Relaxed structures from a DFT study of a Si dangling bond (backed by two C and one N) near the interface of nitrided SiO2 on 4H-SiC(11-20)

They can include metastable forms and reference structures, such as a clean host or a free molecule. Learned potentials proposed many of the starting structures, and made any amorphous part.

A reaction's end (C68H5N12O61Si107, net moment 1 μB), relaxed in HSE06:
253
Lattice="10.6618 0 0 0 10.0772 0 0.2082 1.0451 27.3764" pbc="T T T"
Si 2.635 0.166 0.616
C 2.725 2.127 0.579
Si 8.016 0.4 0.743
Si 0.952 2.878 0.655
Si 9.955 5.384 0.696
Si 6.201 7.811 0.728
C 6.306 9.685 0.719
Si 6.264 2.847 0.801
Si 4.593 5.278 0.796
Si 0.942 7.839 0.787
N 7.849 2.146 0.93
N 0.877 4.638 0.869
N 6.214 4.598 0.916
N 4.633 7.028 0.926
N 10.019 7.131 0.918
N 1.01 9.6 0.87
C 0.043 2.122 2.145
C 8.938 4.662 2.134
C 3.623 9.652 2.139
Si 0.079 0.233 2.185
Si 5.379 0.257 2.214
Si 3.584 2.738 2.214
Si 8.913 2.771 2.19
C 3.584 4.635 2.233
Si 1.821 5.267 2.216
Si 7.168 5.277 2.211
C 1.882 7.147 2.231
C 7.212 7.165 2.163
Si 3.653 7.745 2.221
Si 8.987 7.793 2.193
C 8.967 9.695 2.167
C 5.347 2.139 2.26
Si 2.724 0.212 3.719
Si 8.074 0.242 3.742
C 2.695 2.111 3.736
Si 0.921 2.745 3.73
Si 9.826 5.277 3.733
Si 6.305 7.792 3.74
C 0.943 9.68 3.749
C 6.292 9.684 3.737
C 8.066 2.145 3.761
Si 6.275 2.76 3.773
C 0.938 4.638 3.756
C 6.289 4.654 3.768
Si 4.5 5.268 3.77
C 4.525 7.168 3.775
C 9.838 7.178 3.758
Si 0.964 7.787 3.761
Si 0.065 0.233 5.288
Si 5.399 0.233 5.278
C 0.053 2.126 5.28
C 5.385 2.127 5.295
Si 3.604 2.744 5.28
Si 8.943 2.755 5.296
C 3.609 4.634 5.295
C 8.944 4.645 5.278
Si 1.833 5.267 5.289
Si 7.171 5.277 5.296
C 1.85 7.164 5.291
C 7.183 7.171 5.279
Si 3.627 7.79 5.295
Si 8.956 7.794 5.29
C 3.62 9.679 5.268
C 8.951 9.682 5.282
C 2.722 2.126 6.822
C 8.053 2.13 6.832
Si 0.946 2.75 6.817
Si 6.276 2.754 6.827
C 0.948 4.638 6.824
C 6.281 4.643 6.829
Si 4.504 5.27 6.827
Si 9.838 5.273 6.818
C 4.513 7.166 6.829
C 9.845 7.167 6.821
Si 0.958 7.79 6.821
Si 6.288 7.792 6.813
C 0.954 9.678 6.827
C 6.284 9.68 6.814
Si 2.728 10.31 6.815
Si 8.061 10.313 6.82
C 1.85 7.165 8.348
C 7.181 7.167 8.342
Si 5.395 10.314 8.347
C 5.388 2.13 8.356
C 10.721 2.125 8.353
Si 3.612 2.751 8.362
Si 8.944 2.75 8.368
C 3.614 4.64 8.359
C 8.946 4.639 8.355
Si 1.839 5.271 8.355
Si 7.173 5.274 8.358
Si 3.624 7.791 8.361
Si 8.956 7.79 8.351
C 3.618 9.681 8.355
C 8.953 9.679 8.355
Si 0.066 10.309 8.368
C 2.723 2.127 9.907
C 8.051 2.127 9.909
Si 0.943 2.745 9.892
Si 6.275 2.755 9.89
C 0.947 4.635 9.887
C 6.282 4.644 9.893
Si 4.509 5.274 9.889
Si 9.833 5.266 9.893
C 4.522 7.17 9.895
C 9.851 7.161 9.879
Si 0.967 7.787 9.881
Si 6.297 7.793 9.875
C 0.957 9.676 9.914
C 6.288 9.681 9.874
Si 2.733 10.309 9.9
Si 8.064 10.31 9.893
C 5.399 2.143 11.423
C 10.714 2.119 11.42
Si 3.609 2.756 11.447
C 3.628 4.649 11.422
C 8.931 4.629 11.438
Si 1.844 5.261 11.414
Si 7.16 5.278 11.429
C 1.865 7.167 11.398
C 7.191 7.173 11.398
Si 3.644 7.791 11.437
Si 8.977 7.79 11.41
C 3.624 9.689 11.443
C 8.95 9.681 11.429
Si 5.411 10.32 11.405
Si 8.934 2.734 11.457
Si 10.727 10.299 11.464
Si 9.853 5.275 12.943
C 9.907 7.159 12.932
Si 1.008 7.781 12.949
C 6.306 9.682 12.939
C 2.673 2.135 13.017
C 8.044 2.108 13.046
Si 0.902 2.714 12.979
Si 6.274 2.768 12.991
C 0.938 4.616 12.954
C 6.273 4.659 13.009
Si 4.489 5.281 12.98
C 4.568 7.163 13
Si 6.336 7.788 12.954
Si 2.712 10.327 12.984
Si 8.086 10.284 13
C 0.959 9.669 13.063
N 5.197 2.114 14.224
N 2.025 7.094 14.209
N 7.35 7.136 14.237
N 10.597 2.007 14.282
N 3.494 4.616 14.289
N 9.03 9.563 14.32
Si 1.888 5.364 14.382
Si 8.955 7.81 14.402
Si 5.345 10.43 14.351
Si 9.017 2.762 14.537
Si 3.628 2.867 14.451
C 9.009 4.664 14.537
Si 7.25 5.382 14.458
Si 3.595 7.809 14.457
C 3.649 9.672 14.458
Si 10.604 10.335 14.546
H 6.839 3.057 14.994
H 3.145 10.03 15.364
O 6.323 10.115 15.58
O 0.929 5.155 15.702
O 9.661 7.115 15.718
O 6.444 5.088 15.828
Si 9.995 5.511 15.891
O 4.172 7.314 15.892
O 8.559 2.146 15.987
O 3.146 2.528 15.987
O 0.441 9.929 16.078
H 9.163 2.288 16.721
O 4.128 4.695 17.103
Si 5.699 5.094 17.237
Si 6.345 10.024 17.161
Si 3.315 3.336 17.401
O 9.565 5.078 17.393
Si 4.573 7.615 17.424
O 5.071 9.137 17.597
O 7.704 9.329 17.615
Si 0.493 10.011 17.711
O 6.336 1.402 17.801
O 5.749 6.585 17.84
O 0.314 1.491 18.106
O 1.874 3.574 18.064
O 6.382 4.01 18.212
O 1.906 9.516 18.319
O 3.321 7.38 18.416
O 4.188 2.548 18.521
O 10.031 9.185 18.546
Si 5.797 2.591 18.71
Si 0.912 2.684 19.009
Si 9.868 5.063 18.977
Si 8.486 9.312 19.016
O 0.429 6.067 19.328
Si 2.701 8.541 19.345
O 10.297 3.573 19.432
O 7.877 8.063 19.833
O 8.604 5.536 19.877
O 8.238 10.63 19.933
O 3.937 9.289 20.061
O 6.293 2.381 20.217
O 1.758 2.171 20.28
O 1.76 7.935 20.515
Si 0.647 6.803 20.757
Si 8.42 6.885 20.774
Si 7.183 1.248 20.954
O 9.887 7.407 21.247
O 6.12 10.191 21.44
Si 4.546 9.791 21.464
Si 2.322 1.843 21.745
O 3.709 1.042 21.802
O 1.025 5.724 21.908
O 7.456 6.625 22.032
O 8.037 1.992 22.113
O 1.161 0.979 22.48
O 4.311 8.612 22.541
O 2.646 3.164 22.627
O 9.674 4.13 22.665
Si 8.315 3.292 23.047
O 6.995 4.235 22.959
Si 0.178 5.165 23.175
Si 6.836 5.813 23.3
O 5.302 6.329 23.558
Si 4.938 7.904 23.844
O 10.186 6.371 23.997
O 6.393 8.543 24.07
Si 1.014 10.853 24.077
Si 2.321 3.396 24.196
O 1.212 4.55 24.241
O 10.129 10.733 24.45
O 1.897 9.599 24.537
O 8.571 2.786 24.569
O 7.692 6.002 24.671
O 1.646 2.068 24.817
O 7.557 10.526 25.032
O 3.599 3.745 25.103
Si 9.098 6.669 25.131
O 3.999 8.242 25.13
O 8.885 8.266 25.065
Si 8.887 1.34 25.204
Si 7.43 8.939 25.213
Si 2.843 9.183 25.777
Si 4.045 3.99 26.635
O 9.537 6.132 26.593
O 6.905 8.404 26.636
O 3.387 10.495 26.626
O 9.161 1.331 26.789
O 5.595 3.47 26.849
H 0.421 3.615 26.795
O 1.889 8.375 26.804
O 4.118 5.614 26.864
H 5.975 11.076 27.205
